Relaxed structures from a DFT study of these cases:
- a 2-atom Pt cluster on bare ZrN(100)
- a single Pt adatom on bare ZrN(100)
- a 3-atom Pt cluster on bare ZrN(100)
- a 4-atom Pt cluster on bare ZrN(100)
- a 5-atom Pt cluster on bare ZrN(100)
- a 6-atom Pt cluster on bare ZrN(100)

They can include metastable forms and reference structures, such as a clean host or a free molecule. Learned potentials proposed many of the starting structures, and made any amorphous part.

A slab (N52PtZr52), relaxed in r2SCAN+rVV10 with the first 52 atoms held:
105
Lattice="11.6696 0 0 0 11.6696 0 0 0 25.4" pbc="T T F"
N 0 0 2
Zr 2.244 0.449 2
N 4.488 0.898 2
Zr 6.732 1.346 2
N 8.977 1.795 2
Zr 11.221 2.244 2
N 1.795 2.693 2
Zr 4.04 3.142 2
N 6.284 3.591 2
Zr 8.528 4.04 2
N 10.772 4.488 2
Zr 1.346 4.937 2
N 3.591 5.386 2
Zr 5.835 5.835 2
N 8.079 6.284 2
Zr 10.323 6.732 2
N 0.898 7.181 2
Zr 3.142 7.63 2
N 5.386 8.079 2
Zr 7.63 8.528 2
N 9.874 8.977 2
Zr 0.449 9.425 2
N 2.693 9.874 2
Zr 4.937 10.323 2
N 7.181 10.772 2
Zr 9.425 11.221 2
Zr 0 0 4.289
N 2.244 0.449 4.289
Zr 4.488 0.898 4.289
N 6.732 1.346 4.289
Zr 8.977 1.795 4.289
N 11.221 2.244 4.289
Zr 1.795 2.693 4.289
N 4.04 3.142 4.289
Zr 6.284 3.591 4.289
N 8.528 4.04 4.289
Zr 10.772 4.488 4.289
N 1.346 4.937 4.289
Zr 3.591 5.386 4.289
N 5.835 5.835 4.289
Zr 8.079 6.284 4.289
N 10.323 6.732 4.289
Zr 0.898 7.181 4.289
N 3.142 7.63 4.289
Zr 5.386 8.079 4.289
N 7.63 8.528 4.289
Zr 9.874 8.977 4.289
N 0.449 9.425 4.289
Zr 2.693 9.874 4.289
N 4.937 10.323 4.289
Zr 7.181 10.772 4.289
N 9.425 11.221 4.289
N 0.004 0.01 6.612
Zr 2.244 0.468 6.584
N 4.492 0.9 6.618
Zr 6.742 1.341 6.582
N 8.989 1.8 6.606
Zr 11.241 2.252 6.584
Zr 4.016 3.155 6.553
N 6.277 3.585 6.618
Zr 8.528 4.04 6.57
N 10.779 4.494 6.618
Zr 1.37 4.923 6.553
Zr 5.815 5.827 6.584
N 8.066 6.279 6.606
Zr 10.314 6.738 6.582
N 0.894 7.179 6.618
Zr 3.142 7.611 6.584
N 5.382 8.069 6.612
Zr 7.625 8.526 6.585
N 9.875 8.98 6.602
Zr 0.451 9.44 6.58
N 2.693 9.874 6.614
Zr 4.935 10.309 6.58
N 7.18 10.769 6.602
Zr 9.431 11.222 6.585
N 1.801 2.699 6.686
N 3.586 5.38 6.687
N 4.126 3.082 8.728
N 1.26 4.997 8.728
Zr 0.004 0.002 8.786
Zr 4.508 0.882 8.778
Zr 8.977 1.793 8.775
Zr 6.3 3.577 8.777
Zr 10.756 4.502 8.777
Zr 8.079 6.286 8.775
Zr 0.878 7.197 8.778
Zr 5.382 8.077 8.786
Zr 9.869 8.982 8.777
Zr 2.693 9.874 8.777
Zr 7.186 10.766 8.777
N 2.252 0.474 8.914
N 6.737 1.343 8.925
N 11.245 2.262 8.913
N 8.528 4.039 8.92
N 5.81 5.817 8.913
N 10.319 6.736 8.925
N 3.134 7.605 8.914
N 7.626 8.522 8.93
N 0.45 9.436 8.928
N 4.936 10.313 8.928
N 9.43 11.227 8.93
Zr 1.82 2.726 9.007
Zr 3.566 5.353 9.005
Pt 2.692 4.037 11.107

A slab (N52PtZr52), relaxed in RPBE with the first 52 atoms held:
105
Lattice="11.6696 0 0 0 11.6696 0 0 0 25.4" pbc="T T F"
N 0 0 2
Zr 2.244 0.449 2
N 4.488 0.898 2
Zr 6.732 1.346 2
N 8.977 1.795 2
Zr 11.221 2.244 2
N 1.795 2.693 2
Zr 4.04 3.142 2
N 6.284 3.591 2
Zr 8.528 4.04 2
N 10.772 4.488 2
Zr 1.346 4.937 2
N 3.591 5.386 2
Zr 5.835 5.835 2
N 8.079 6.284 2
Zr 10.323 6.732 2
N 0.898 7.181 2
Zr 3.142 7.63 2
N 5.386 8.079 2
Zr 7.63 8.528 2
N 9.874 8.977 2
Zr 0.449 9.425 2
N 2.693 9.874 2
Zr 4.937 10.323 2
N 7.181 10.772 2
Zr 9.425 11.221 2
Zr 0 0 4.289
N 2.244 0.449 4.289
Zr 4.488 0.898 4.289
N 6.732 1.346 4.289
Zr 8.977 1.795 4.289
N 11.221 2.244 4.289
Zr 1.795 2.693 4.289
N 4.04 3.142 4.289
Zr 6.284 3.591 4.289
N 8.528 4.04 4.289
Zr 10.772 4.488 4.289
N 1.346 4.937 4.289
Zr 3.591 5.386 4.289
N 5.835 5.835 4.289
Zr 8.079 6.284 4.289
N 10.323 6.732 4.289
Zr 0.898 7.181 4.289
N 3.142 7.63 4.289
Zr 5.386 8.079 4.289
N 7.63 8.528 4.289
Zr 9.874 8.977 4.289
N 0.449 9.425 4.289
Zr 2.693 9.874 4.289
N 4.937 10.323 4.289
Zr 7.181 10.772 4.289
N 9.425 11.221 4.289
N 0.004 0.009 6.643
Zr 2.244 0.468 6.625
N 4.491 0.9 6.647
Zr 6.741 1.341 6.622
N 8.988 1.8 6.636
Zr 11.241 2.251 6.626
Zr 4.017 3.155 6.593
N 6.278 3.586 6.646
Zr 8.528 4.04 6.609
N 10.778 4.493 6.646
Zr 1.369 4.924 6.593
Zr 5.815 5.829 6.626
N 8.068 6.279 6.636
Zr 10.315 6.738 6.623
N 0.895 7.179 6.647
Zr 3.142 7.611 6.625
N 5.382 8.07 6.643
Zr 7.625 8.526 6.625
N 9.874 8.98 6.633
Zr 0.451 9.439 6.62
N 2.693 9.874 6.644
Zr 4.935 10.309 6.62
N 7.182 10.769 6.633
Zr 9.431 11.223 6.625
N 1.802 2.7 6.721
N 3.584 5.379 6.721
Zr 0.004 0.003 8.844
Zr 4.509 0.882 8.832
Zr 8.976 1.793 8.832
N 4.119 3.087 8.799
Zr 6.3 3.577 8.831
Zr 10.756 4.502 8.832
N 1.267 4.992 8.799
Zr 8.079 6.287 8.832
Zr 0.877 7.197 8.832
Zr 5.382 8.076 8.844
Zr 9.87 8.983 8.835
Zr 2.693 9.874 8.833
Zr 7.186 10.766 8.835
N 2.252 0.472 8.996
N 6.737 1.343 9.003
N 11.243 2.262 8.995
N 8.528 4.039 9
N 5.812 5.817 8.995
N 10.318 6.736 9.003
N 3.134 7.607 8.996
N 7.626 8.522 9.008
N 0.451 9.437 9.007
N 4.935 10.312 9.007
N 9.43 11.227 9.008
Zr 1.821 2.727 9.085
Zr 3.566 5.352 9.083
Pt 2.692 4.038 11.245

A slab (N52PtZr52), relaxed in PBEsol with the first 52 atoms held:
105
Lattice="11.6696 0 0 0 11.6696 0 0 0 25.4" pbc="T T F"
N 0 0 2
Zr 2.244 0.449 2
N 4.488 0.898 2
Zr 6.732 1.346 2
N 8.977 1.795 2
Zr 11.221 2.244 2
N 1.795 2.693 2
Zr 4.04 3.142 2
N 6.284 3.591 2
Zr 8.528 4.04 2
N 10.772 4.488 2
Zr 1.346 4.937 2
N 3.591 5.386 2
Zr 5.835 5.835 2
N 8.079 6.284 2
Zr 10.323 6.732 2
N 0.898 7.181 2
Zr 3.142 7.63 2
N 5.386 8.079 2
Zr 7.63 8.528 2
N 9.874 8.977 2
Zr 0.449 9.425 2
N 2.693 9.874 2
Zr 4.937 10.323 2
N 7.181 10.772 2
Zr 9.425 11.221 2
Zr 0 0 4.289
N 2.244 0.449 4.289
Zr 4.488 0.898 4.289
N 6.732 1.346 4.289
Zr 8.977 1.795 4.289
N 11.221 2.244 4.289
Zr 1.795 2.693 4.289
N 4.04 3.142 4.289
Zr 6.284 3.591 4.289
N 8.528 4.04 4.289
Zr 10.772 4.488 4.289
N 1.346 4.937 4.289
Zr 3.591 5.386 4.289
N 5.835 5.835 4.289
Zr 8.079 6.284 4.289
N 10.323 6.732 4.289
Zr 0.898 7.181 4.289
N 3.142 7.63 4.289
Zr 5.386 8.079 4.289
N 7.63 8.528 4.289
Zr 9.874 8.977 4.289
N 0.449 9.425 4.289
Zr 2.693 9.874 4.289
N 4.937 10.323 4.289
Zr 7.181 10.772 4.289
N 9.425 11.221 4.289
Zr 4.017 3.155 6.539
Zr 8.528 4.04 6.548
Zr 1.369 4.924 6.539
N 0.004 0.008 6.585
Zr 2.244 0.468 6.56
N 4.492 0.898 6.589
Zr 6.741 1.342 6.556
N 8.987 1.799 6.579
Zr 11.239 2.251 6.561
N 1.801 2.699 6.65
N 6.28 3.586 6.588
N 10.776 4.493 6.589
N 3.585 5.38 6.65
Zr 5.816 5.828 6.561
N 8.069 6.28 6.579
Zr 10.315 6.737 6.556
N 0.894 7.181 6.589
Zr 3.142 7.611 6.56
N 5.382 8.071 6.585
Zr 7.625 8.526 6.559
N 9.874 8.979 6.577
Zr 0.451 9.439 6.555
N 2.693 9.874 6.585
Zr 4.935 10.31 6.555
N 7.181 10.77 6.577
Zr 9.43 11.222 6.559
Zr 0.003 0.002 8.739
Zr 4.509 0.882 8.732
Zr 8.977 1.792 8.728
N 4.136 3.076 8.712
Zr 6.3 3.577 8.732
Zr 10.756 4.502 8.732
N 1.25 5.003 8.712
Zr 8.079 6.287 8.728
Zr 0.877 7.197 8.732
Zr 5.383 8.077 8.739
Zr 9.869 8.983 8.73
Zr 2.693 9.874 8.729
Zr 7.186 10.765 8.73
N 2.251 0.467 8.873
N 6.739 1.341 8.877
N 11.239 2.259 8.872
Zr 1.816 2.721 8.934
N 8.528 4.039 8.876
Zr 3.57 5.359 8.933
N 5.816 5.82 8.872
N 10.316 6.738 8.877
N 3.135 7.612 8.873
N 7.627 8.522 8.884
N 0.45 9.436 8.882
N 4.936 10.312 8.882
N 9.428 11.226 8.884
Pt 2.692 4.038 11.014

A slab (N52Pt2Zr52, net moment 0.6 μB), relaxed in r2SCAN+rVV10 with the first 52 atoms held:
106
Lattice="11.6696 0 0 0 11.6696 0 0 0 25.4" pbc="T T F"
N 0 0 2
Zr 2.244 0.449 2
N 4.488 0.898 2
Zr 6.732 1.346 2
N 8.977 1.795 2
Zr 11.221 2.244 2
N 1.795 2.693 2
Zr 4.04 3.142 2
N 6.284 3.591 2
Zr 8.528 4.04 2
N 10.772 4.488 2
Zr 1.346 4.937 2
N 3.591 5.386 2
Zr 5.835 5.835 2
N 8.079 6.284 2
Zr 10.323 6.732 2
N 0.898 7.181 2
Zr 3.142 7.63 2
N 5.386 8.079 2
Zr 7.63 8.528 2
N 9.874 8.977 2
Zr 0.449 9.425 2
N 2.693 9.874 2
Zr 4.937 10.323 2
N 7.181 10.772 2
Zr 9.425 11.221 2
Zr 0 0 4.289
N 2.244 0.449 4.289
Zr 4.488 0.898 4.289
N 6.732 1.346 4.289
Zr 8.977 1.795 4.289
N 11.221 2.244 4.289
Zr 1.795 2.693 4.289
N 4.04 3.142 4.289
Zr 6.284 3.591 4.289
N 8.528 4.04 4.289
Zr 10.772 4.488 4.289
N 1.346 4.937 4.289
Zr 3.591 5.386 4.289
N 5.835 5.835 4.289
Zr 8.079 6.284 4.289
N 10.323 6.732 4.289
Zr 0.898 7.181 4.289
N 3.142 7.63 4.289
Zr 5.386 8.079 4.289
N 7.63 8.528 4.289
Zr 9.874 8.977 4.289
N 0.449 9.425 4.289
Zr 2.693 9.874 4.289
N 4.937 10.323 4.289
Zr 7.181 10.772 4.289
N 9.425 11.221 4.289
Zr 4.937 10.323 6.536
Zr 2.269 0.431 6.585
Zr 6.721 1.326 6.558
N 8.972 1.795 6.617
Zr 11.232 2.238 6.586
N 1.808 2.677 6.612
Zr 4.046 3.124 6.572
N 6.286 3.589 6.625
Zr 8.532 4.051 6.587
N 10.772 4.488 6.598
Zr 1.342 4.926 6.587
N 3.589 5.387 6.625
Zr 5.829 5.853 6.572
N 8.066 6.3 6.612
Zr 10.312 6.738 6.585
N 0.902 7.182 6.617
Zr 3.153 7.65 6.558
Zr 7.605 8.545 6.585
N 9.864 8.98 6.621
Zr 0.454 9.428 6.582
Zr 9.42 11.218 6.582
N 0.011 11.666 6.621
N 4.496 0.897 6.677
N 5.378 8.079 6.677
N 2.692 9.864 6.677
N 7.182 10.782 6.677
N 4.937 10.323 8.609
N 6.777 1.418 8.778
Zr 8.996 1.814 8.779
Zr 1.793 2.689 8.784
Zr 6.296 3.602 8.779
Zr 10.772 4.488 8.777
Zr 3.578 5.375 8.778
Zr 8.081 6.287 8.784
Zr 0.878 7.163 8.779
N 3.097 7.558 8.778
Zr 9.87 8.98 8.786
Zr 0.004 11.666 8.786
N 2.275 0.423 8.911
N 11.232 2.239 8.934
N 4.055 3.121 8.908
N 8.523 4.044 8.931
N 1.352 4.933 8.931
N 5.819 5.856 8.908
N 10.312 6.738 8.934
N 7.599 8.553 8.911
N 0.463 9.421 8.917
N 9.411 11.225 8.917
Zr 4.521 0.873 8.979
Zr 5.354 8.104 8.979
Zr 2.721 9.851 8.98
Zr 7.153 10.795 8.98
Pt 4.218 9.253 11.141
Pt 5.657 11.394 11.141

A slab (N52Pt2Zr52), relaxed in r2SCAN+rVV10 with the first 52 atoms held:
106
Lattice="11.6696 0 0 0 11.6696 0 0 0 25.4" pbc="T T F"
N 0 0 2
Zr 2.244 0.449 2
N 4.488 0.898 2
Zr 6.732 1.346 2
N 8.977 1.795 2
Zr 11.221 2.244 2
N 1.795 2.693 2
Zr 4.04 3.142 2
N 6.284 3.591 2
Zr 8.528 4.04 2
N 10.772 4.488 2
Zr 1.346 4.937 2
N 3.591 5.386 2
Zr 5.835 5.835 2
N 8.079 6.284 2
Zr 10.323 6.732 2
N 0.898 7.181 2
Zr 3.142 7.63 2
N 5.386 8.079 2
Zr 7.63 8.528 2
N 9.874 8.977 2
Zr 0.449 9.425 2
N 2.693 9.874 2
Zr 4.937 10.323 2
N 7.181 10.772 2
Zr 9.425 11.221 2
Zr 0 0 4.289
N 2.244 0.449 4.289
Zr 4.488 0.898 4.289
N 6.732 1.346 4.289
Zr 8.977 1.795 4.289
N 11.221 2.244 4.289
Zr 1.795 2.693 4.289
N 4.04 3.142 4.289
Zr 6.284 3.591 4.289
N 8.528 4.04 4.289
Zr 10.772 4.488 4.289
N 1.346 4.937 4.289
Zr 3.591 5.386 4.289
N 5.835 5.835 4.289
Zr 8.079 6.284 4.289
N 10.323 6.732 4.289
Zr 0.898 7.181 4.289
N 3.142 7.63 4.289
Zr 5.386 8.079 4.289
N 7.63 8.528 4.289
Zr 9.874 8.977 4.289
N 0.449 9.425 4.289
Zr 2.693 9.874 4.289
N 4.937 10.323 4.289
Zr 7.181 10.772 4.289
N 9.425 11.221 4.289
Zr 2.244 0.45 6.588
N 4.495 0.888 6.607
Zr 6.734 1.353 6.57
N 8.974 1.799 6.622
Zr 11.22 2.237 6.582
N 1.793 2.694 6.6
Zr 4.037 3.14 6.587
N 6.281 3.603 6.622
Zr 8.521 4.073 6.589
N 10.768 4.496 6.621
Zr 1.344 4.935 6.579
N 3.6 5.391 6.642
Zr 5.859 5.871 6.564
Zr 10.285 6.754 6.562
Zr 3.164 7.632 6.569
Zr 7.637 8.504 6.559
Zr 0.432 9.416 6.575
N 2.688 9.866 6.628
Zr 4.941 10.304 6.577
N 7.183 10.772 6.629
Zr 9.431 11.2 6.578
N -0.001 11.661 6.613
N 8.078 6.291 6.697
N 0.896 7.179 6.655
N 5.387 8.081 6.676
N 9.874 8.977 6.676
N 5.81 5.756 8.725
N 10.379 6.671 8.726
N 7.611 8.618 8.678
Zr 0.004 0.007 8.786
Zr 4.484 0.906 8.776
Zr 8.979 1.795 8.779
Zr 1.794 2.689 8.779
Zr 6.282 3.589 8.784
Zr 10.775 4.484 8.783
Zr 3.59 5.373 8.808
Zr 0.895 7.171 8.812
Zr 2.696 9.881 8.787
Zr 7.177 10.784 8.785
N 2.247 0.444 8.935
N 6.737 1.35 8.918
N 11.212 2.24 8.929
N 4.045 3.151 8.93
N 8.519 4.086 8.923
N 1.341 4.946 8.921
N 3.143 7.635 8.876
N 0.445 9.422 8.88
N 4.942 10.307 8.906
N 9.424 11.208 8.905
Zr 5.399 8.069 9.047
Zr 9.867 8.964 9.047
Zr 8.064 6.36 9.156
Pt 6.514 7.241 11.188
Pt 9.152 7.775 11.187

A slab (N52Pt2Zr52), relaxed in r2SCAN+rVV10 with the first 52 atoms held:
106
Lattice="11.6696 0 0 0 11.6696 0 0 0 25.4" pbc="T T F"
N 0 0 2
Zr 2.244 0.449 2
N 4.488 0.898 2
Zr 6.732 1.346 2
N 8.977 1.795 2
Zr 11.221 2.244 2
N 1.795 2.693 2
Zr 4.04 3.142 2
N 6.284 3.591 2
Zr 8.528 4.04 2
N 10.772 4.488 2
Zr 1.346 4.937 2
N 3.591 5.386 2
Zr 5.835 5.835 2
N 8.079 6.284 2
Zr 10.323 6.732 2
N 0.898 7.181 2
Zr 3.142 7.63 2
N 5.386 8.079 2
Zr 7.63 8.528 2
N 9.874 8.977 2
Zr 0.449 9.425 2
N 2.693 9.874 2
Zr 4.937 10.323 2
N 7.181 10.772 2
Zr 9.425 11.221 2
Zr 0 0 4.289
N 2.244 0.449 4.289
Zr 4.488 0.898 4.289
N 6.732 1.346 4.289
Zr 8.977 1.795 4.289
N 11.221 2.244 4.289
Zr 1.795 2.693 4.289
N 4.04 3.142 4.289
Zr 6.284 3.591 4.289
N 8.528 4.04 4.289
Zr 10.772 4.488 4.289
N 1.346 4.937 4.289
Zr 3.591 5.386 4.289
N 5.835 5.835 4.289
Zr 8.079 6.284 4.289
N 10.323 6.732 4.289
Zr 0.898 7.181 4.289
N 3.142 7.63 4.289
Zr 5.386 8.079 4.289
N 7.63 8.528 4.289
Zr 9.874 8.977 4.289
N 0.449 9.425 4.289
Zr 2.693 9.874 4.289
N 4.937 10.323 4.289
Zr 7.181 10.772 4.289
N 9.425 11.221 4.289
Zr 7.63 8.529 6.536
Zr 2.242 0.449 6.583
N 4.492 0.892 6.611
Zr 6.732 1.351 6.573
N 8.978 1.789 6.611
Zr 11.221 2.247 6.583
N 1.795 2.693 6.604
Zr 4.039 3.14 6.583
N 6.282 3.596 6.61
Zr 8.527 4.035 6.574
N 10.768 4.494 6.61
Zr 1.349 4.937 6.583
N 3.597 5.389 6.61
Zr 5.838 5.839 6.574
Zr 10.319 6.736 6.574
N 0.892 7.18 6.61
Zr 3.137 7.63 6.574
Zr 0.454 9.425 6.573
N 2.699 9.876 6.611
Zr 4.941 10.32 6.573
Zr 9.422 11.216 6.574
N 11.663 11.666 6.611
N 8.081 6.281 6.664
N 5.383 8.077 6.664
N 9.877 8.978 6.663
N 7.179 10.775 6.664
N 7.632 8.528 8.619
Zr 0.006 0.01 8.78
Zr 4.478 0.904 8.78
Zr 8.98 1.805 8.778
Zr 1.795 2.693 8.781
Zr 6.28 3.582 8.778
Zr 10.781 4.483 8.78
Zr 3.585 5.376 8.78
Zr 0.907 7.178 8.778
Zr 2.683 9.878 8.778
N 2.245 0.449 8.928
N 6.735 1.327 8.919
N 11.221 2.243 8.928
N 4.039 3.143 8.928
N 8.525 4.059 8.921
N 1.345 4.937 8.928
N 5.832 5.828 8.874
Zr 8.081 6.27 8.875
N 10.33 6.73 8.875
N 3.162 7.633 8.92
Zr 5.374 8.076 8.877
Zr 9.887 8.978 8.875
N 0.429 9.423 8.92
N 4.931 10.326 8.873
Zr 7.178 10.783 8.877
N 9.428 11.228 8.874
Pt 7.618 8.531 10.669
Pt 7.568 8.544 13.003

A slab (N52Pt2Zr52), relaxed in r2SCAN+rVV10 with the first 52 atoms held:
106
Lattice="11.6696 0 0 0 11.6696 0 0 0 25.4" pbc="T T F"
N 0 0 2
Zr 2.244 0.449 2
N 4.488 0.898 2
Zr 6.732 1.346 2
N 8.977 1.795 2
Zr 11.221 2.244 2
N 1.795 2.693 2
Zr 4.04 3.142 2
N 6.284 3.591 2
Zr 8.528 4.04 2
N 10.772 4.488 2
Zr 1.346 4.937 2
N 3.591 5.386 2
Zr 5.835 5.835 2
N 8.079 6.284 2
Zr 10.323 6.732 2
N 0.898 7.181 2
Zr 3.142 7.63 2
N 5.386 8.079 2
Zr 7.63 8.528 2
N 9.874 8.977 2
Zr 0.449 9.425 2
N 2.693 9.874 2
Zr 4.937 10.323 2
N 7.181 10.772 2
Zr 9.425 11.221 2
Zr 0 0 4.289
N 2.244 0.449 4.289
Zr 4.488 0.898 4.289
N 6.732 1.346 4.289
Zr 8.977 1.795 4.289
N 11.221 2.244 4.289
Zr 1.795 2.693 4.289
N 4.04 3.142 4.289
Zr 6.284 3.591 4.289
N 8.528 4.04 4.289
Zr 10.772 4.488 4.289
N 1.346 4.937 4.289
Zr 3.591 5.386 4.289
N 5.835 5.835 4.289
Zr 8.079 6.284 4.289
N 10.323 6.732 4.289
Zr 0.898 7.181 4.289
N 3.142 7.63 4.289
Zr 5.386 8.079 4.289
N 7.63 8.528 4.289
Zr 9.874 8.977 4.289
N 0.449 9.425 4.289
Zr 2.693 9.874 4.289
N 4.937 10.323 4.289
Zr 7.181 10.772 4.289
N 9.425 11.221 4.289
N 11.667 0.006 6.617
Zr 2.248 0.449 6.581
N 4.487 0.901 6.598
Zr 6.73 1.347 6.584
N 8.977 1.805 6.624
Zr 11.217 2.262 6.562
N 1.791 2.697 6.623
Zr 4.037 3.143 6.581
N 6.297 3.596 6.613
Zr 8.558 4.053 6.572
Zr 1.316 4.934 6.572
N 3.577 5.381 6.609
Zr 5.835 5.833 6.575
Zr 10.328 6.705 6.563
Zr 3.146 7.629 6.581
N 5.393 8.082 6.6
Zr 7.635 8.53 6.576
Zr 0.444 9.424 6.574
N 2.687 9.871 6.602
Zr 4.933 10.327 6.579
N 7.184 10.769 6.604
Zr 9.424 11.229 6.569
N 10.775 4.479 6.65
N 8.081 6.286 6.666
N 0.894 7.181 6.662
N 9.874 8.978 6.658
N 10.303 6.843 8.688
Zr 0.008 0.008 8.777
Zr 4.49 0.9 8.779
Zr 8.957 1.776 8.792
Zr 1.826 2.683 8.795
Zr 6.269 3.579 8.778
N 8.513 4.038 8.825
N 1.358 4.937 8.83
Zr 3.61 5.385 8.774
Zr 0.939 7.196 8.845
Zr 5.364 8.086 8.772
Zr 2.698 9.888 8.776
Zr 7.166 10.785 8.776
N 2.245 0.447 8.931
N 6.729 1.356 8.934
N 11.229 2.221 8.86
N 4.036 3.143 8.932
N 5.856 5.837 8.93
Zr 8.036 6.287 8.851
N 3.124 7.628 8.936
N 7.624 8.532 8.884
Zr 9.868 9.023 8.856
N 0.451 9.427 8.888
N 4.939 10.327 8.927
N 9.424 11.223 8.925
Zr 10.797 4.374 9.103
Pt 10.354 6.502 10.661
Pt 10.802 4.22 11.65

A slab (N52Pt2Zr52, net moment 0.7 μB), relaxed in RPBE with the first 52 atoms held:
106
Lattice="11.6696 0 0 0 11.6696 0 0 0 25.4" pbc="T T F"
N 0 0 2
Zr 2.244 0.449 2
N 4.488 0.898 2
Zr 6.732 1.346 2
N 8.977 1.795 2
Zr 11.221 2.244 2
N 1.795 2.693 2
Zr 4.04 3.142 2
N 6.284 3.591 2
Zr 8.528 4.04 2
N 10.772 4.488 2
Zr 1.346 4.937 2
N 3.591 5.386 2
Zr 5.835 5.835 2
N 8.079 6.284 2
Zr 10.323 6.732 2
N 0.898 7.181 2
Zr 3.142 7.63 2
N 5.386 8.079 2
Zr 7.63 8.528 2
N 9.874 8.977 2
Zr 0.449 9.425 2
N 2.693 9.874 2
Zr 4.937 10.323 2
N 7.181 10.772 2
Zr 9.425 11.221 2
Zr 0 0 4.289
N 2.244 0.449 4.289
Zr 4.488 0.898 4.289
N 6.732 1.346 4.289
Zr 8.977 1.795 4.289
N 11.221 2.244 4.289
Zr 1.795 2.693 4.289
N 4.04 3.142 4.289
Zr 6.284 3.591 4.289
N 8.528 4.04 4.289
Zr 10.772 4.488 4.289
N 1.346 4.937 4.289
Zr 3.591 5.386 4.289
N 5.835 5.835 4.289
Zr 8.079 6.284 4.289
N 10.323 6.732 4.289
Zr 0.898 7.181 4.289
N 3.142 7.63 4.289
Zr 5.386 8.079 4.289
N 7.63 8.528 4.289
Zr 9.874 8.977 4.289
N 0.449 9.425 4.289
Zr 2.693 9.874 4.289
N 4.937 10.323 4.289
Zr 7.181 10.772 4.289
N 9.425 11.221 4.289
Zr 2.267 0.433 6.628
Zr 6.723 1.328 6.599
N 8.973 1.795 6.645
Zr 11.232 2.237 6.625
N 1.806 2.679 6.641
Zr 4.044 3.125 6.612
Zr 8.531 4.05 6.627
N 10.772 4.488 6.631
Zr 1.344 4.927 6.627
Zr 5.83 5.852 6.612
N 8.068 6.298 6.641
Zr 10.312 6.739 6.625
N 0.901 7.182 6.645
Zr 3.152 7.648 6.599
Zr 7.608 8.544 6.628
N 9.865 8.98 6.649
Zr 0.455 9.428 6.623
Zr 4.937 10.323 6.577
Zr 9.419 11.218 6.623
N 0.009 11.666 6.649
N 4.496 0.896 6.709
N 6.285 3.589 6.65
N 3.59 5.387 6.65
N 5.379 8.081 6.709
N 2.694 9.865 6.708
N 7.18 10.781 6.708
N 4.937 10.323 8.676
Zr 8.995 1.813 8.835
Zr 1.795 2.689 8.84
Zr 6.295 3.603 8.831
Zr 10.772 4.488 8.835
Zr 3.579 5.374 8.831
Zr 8.08 6.288 8.84
Zr 0.879 7.164 8.835
Zr 9.87 8.98 8.842
Zr 0.004 11.666 8.842
N 6.776 1.417 8.851
N 3.098 7.56 8.851
N 2.272 0.426 8.993
N 11.232 2.24 9.011
N 4.054 3.122 8.989
N 8.524 4.045 9.008
N 1.35 4.931 9.008
N 5.82 5.855 8.989
N 10.312 6.737 9.011
N 7.602 8.551 8.993
N 0.461 9.422 8.998
N 9.413 11.224 8.998
Zr 4.521 0.875 9.052
Zr 5.353 8.102 9.052
Zr 2.72 9.85 9.051
Zr 7.154 10.796 9.051
Pt 4.2 9.226 11.263
Pt 5.675 11.42 11.263

A slab (N52Pt2Zr52, net moment 0.5 μB), relaxed in PBEsol with the first 52 atoms held:
106
Lattice="11.6696 0 0 0 11.6696 0 0 0 25.4" pbc="T T F"
N 0 0 2
Zr 2.244 0.449 2
N 4.488 0.898 2
Zr 6.732 1.346 2
N 8.977 1.795 2
Zr 11.221 2.244 2
N 1.795 2.693 2
Zr 4.04 3.142 2
N 6.284 3.591 2
Zr 8.528 4.04 2
N 10.772 4.488 2
Zr 1.346 4.937 2
N 3.591 5.386 2
Zr 5.835 5.835 2
N 8.079 6.284 2
Zr 10.323 6.732 2
N 0.898 7.181 2
Zr 3.142 7.63 2
N 5.386 8.079 2
Zr 7.63 8.528 2
N 9.874 8.977 2
Zr 0.449 9.425 2
N 2.693 9.874 2
Zr 4.937 10.323 2
N 7.181 10.772 2
Zr 9.425 11.221 2
Zr 0 0 4.289
N 2.244 0.449 4.289
Zr 4.488 0.898 4.289
N 6.732 1.346 4.289
Zr 8.977 1.795 4.289
N 11.221 2.244 4.289
Zr 1.795 2.693 4.289
N 4.04 3.142 4.289
Zr 6.284 3.591 4.289
N 8.528 4.04 4.289
Zr 10.772 4.488 4.289
N 1.346 4.937 4.289
Zr 3.591 5.386 4.289
N 5.835 5.835 4.289
Zr 8.079 6.284 4.289
N 10.323 6.732 4.289
Zr 0.898 7.181 4.289
N 3.142 7.63 4.289
Zr 5.386 8.079 4.289
N 7.63 8.528 4.289
Zr 9.874 8.977 4.289
N 0.449 9.425 4.289
Zr 2.693 9.874 4.289
N 4.937 10.323 4.289
Zr 7.181 10.772 4.289
N 9.425 11.221 4.289
Zr 6.722 1.328 6.547
Zr 3.152 7.648 6.547
Zr 4.937 10.323 6.516
Zr 2.266 0.434 6.563
N 4.495 0.896 6.642
N 8.974 1.796 6.587
Zr 11.23 2.239 6.559
N 1.805 2.681 6.584
Zr 4.046 3.127 6.552
N 6.286 3.591 6.59
Zr 8.53 4.048 6.56
N 10.772 4.488 6.575
Zr 1.344 4.928 6.56
N 3.589 5.386 6.59
Zr 5.829 5.849 6.552
N 8.07 6.296 6.584
Zr 10.314 6.738 6.559
N 0.9 7.181 6.587
N 5.379 8.08 6.642
Zr 7.609 8.543 6.563
N 9.866 8.979 6.59
Zr 0.454 9.427 6.558
N 2.693 9.866 6.642
N 7.181 10.78 6.642
Zr 9.42 11.219 6.558
N 0.008 11.667 6.59
N 4.937 10.323 8.582
Zr 8.992 1.812 8.733
Zr 1.794 2.689 8.735
Zr 6.296 3.599 8.732
Zr 10.772 4.488 8.73
Zr 3.579 5.377 8.732
Zr 8.08 6.287 8.735
Zr 0.883 7.165 8.734
Zr 9.87 8.979 8.737
Zr 0.004 11.667 8.737
N 6.785 1.429 8.769
N 3.089 7.547 8.769
N 2.267 0.43 8.872
Zr 4.514 0.877 8.91
N 11.232 2.241 8.884
N 4.051 3.124 8.867
N 8.526 4.046 8.882
N 1.348 4.931 8.882
N 5.823 5.852 8.867
N 10.312 6.735 8.884
Zr 5.36 8.099 8.91
N 7.608 8.547 8.872
N 0.458 9.423 8.873
Zr 2.716 9.857 8.91
Zr 7.159 10.79 8.91
N 9.417 11.223 8.873
Pt 4.217 9.253 11.038
Pt 5.657 11.393 11.038
